Relaxed crystal structures

TiPdAs (P-62m), relaxed in r2SCAN+rVV10:
{"group": "P-62m", "cell": {"a": 6.515, "c": 3.831}, "sites": [["Ti", "3g", 0.589, 0, 0.5], ["Pd", "3f", 0.2594, 0, 0], ["As", "2c", "1/3", "2/3", 0], ["As", "1b", 0, 0, 0.5]]}

TiRhAs (P-62m), relaxed in r2SCAN+rVV10:
{"group": "P-62m", "cell": {"a": 6.449, "c": 3.719}, "sites": [["Ti", "3g", 0.5893, 0, 0.5], ["Rh", "3f", 0.2596, 0, 0], ["As", "2c", "1/3", "2/3", 0], ["As", "1b", 0, 0, 0.5]]}

TiPtAs (P-62m), relaxed in r2SCAN+rVV10:
{"group": "P-62m", "cell": {"a": 6.515, "c": 3.879}, "sites": [["Ti", "3g", 0.5935, 0, 0.5], ["Pt", "3f", 0.2654, 0, 0], ["As", "2c", "1/3", "2/3", 0], ["As", "1b", 0, 0, 0.5]]}

ZrPtAs (P-62m), no spin, relaxed in r2SCAN+rVV10:
{"group": "P-62m", "cell": {"a": 6.687, "c": 4.02}, "sites": [["Zr", "3g", 0.5993, 0, 0.5], ["Pt", "3f", 0.2701, 0, 0], ["As", "2c", "1/3", "2/3", 0], ["As", "1b", 0, 0, 0.5]]}

TiRuAs (Ima2), relaxed in r2SCAN+rVV10:
{"group": "Ima2", "cell": {"a": 7.332, "b": 11.15, "c": 6.476}, "sites": [["Ti", "4b", 0.25, 1.0002, 0.581], ["Ti", "4b", 0.25, 0.3051, 0.7048], ["Ti", "4b", 0.25, 0.7188, 0.724], ["Ru", "4a", 0, 0, 0.2497], ["Ru", "8c", 0.0407, 0.1236, 0.8756], ["As", "8c", 1.0031, 0.3331, 0.0013], ["As", "4b", 0.25, 0.9635, -0.004]]}

TiNiAs (P-62m), relaxed in r2SCAN+rVV10:
{"group": "P-62m", "cell": {"a": 6.156, "c": 3.725}, "sites": [["Ti", "3g", 0.5829, 0, 0.5], ["Ni", "3f", 0.2503, 0, 0], ["As", "2c", "1/3", "2/3", 0], ["As", "1b", 0, 0, 0.5]]}

TiRuAs (P31m), relaxed in r2SCAN+rVV10:
{"group": "P31m", "cell": {"a": 6.388, "c": 3.776}, "sites": [["Ti", "3c", 0.4181, 0, 0], ["Ru", "3c", 0.75, 0, 0.4453], ["As", "1a", 0, 0, 0.948], ["As", "2b", "1/3", "2/3", 0.5059]]}

TiFeAs (P-62m), relaxed in r2SCAN+rVV10:
{"group": "P-62m", "cell": {"a": 6.414, "c": 3.481}, "sites": [["Ti", "3g", 0.5933, 0, 0.5], ["Fe", "3f", 0.2561, 0, 0], ["As", "2c", "1/3", "2/3", 0], ["As", "1b", 0, 0, 0.5]]}

TiCuAs (P-62m), relaxed in r2SCAN:
{"group": "P-62m", "cell": {"a": 6.44, "c": 3.631}, "sites": [["Ti", "3g", 0.6037, 0, 0.5], ["Cu", "3f", 0.2563, 0, 0], ["As", "2c", "1/3", "2/3", 0], ["As", "1b", 0, 0, 0.5]]}

Ti6Pd5As6 (Amm2), relaxed in r2SCAN:
{"group": "Amm2", "cell": {"a": 7.584, "b": 11.277, "c": 6.437}, "sites": [["Ti", "4c", 0.2437, 0, 0.587], ["Ti", "8f", 0.2478, 0.2936, 0.7029], ["Pd", "2b", 0.5, 0, 0.2624], ["Pd", "4d", 0, 0.1339, 0.8677], ["Pd", "4e", 0.5, 0.1253, 0.8723], ["As", "4d", 0, 0.346, -0.0226], ["As", "4e", 0.5, 0.3313, -0.0002], ["As", "4c", 0.2365, 0, 0.0136]]}

Ti6Ru5As6 (Amm2), relaxed in r2SCAN+rVV10:
{"group": "Amm2", "cell": {"a": 7.356, "b": 11.077, "c": 6.372}, "sites": [["Ti", "4c", 0.2509, 0, 0.581], ["Ti", "8f", 0.2497, 0.2862, 0.6893], ["Ru", "2b", 0.5, 0, 0.234], ["Ru", "4d", 0, 0.126, 0.8475], ["Ru", "4e", 0.5, 0.1207, 0.8579], ["As", "4d", 0, 0.3408, 0.965], ["As", "4e", 0.5, 0.3324, -0.0199], ["As", "4c", 0.2341, 0, 0.0104]]}
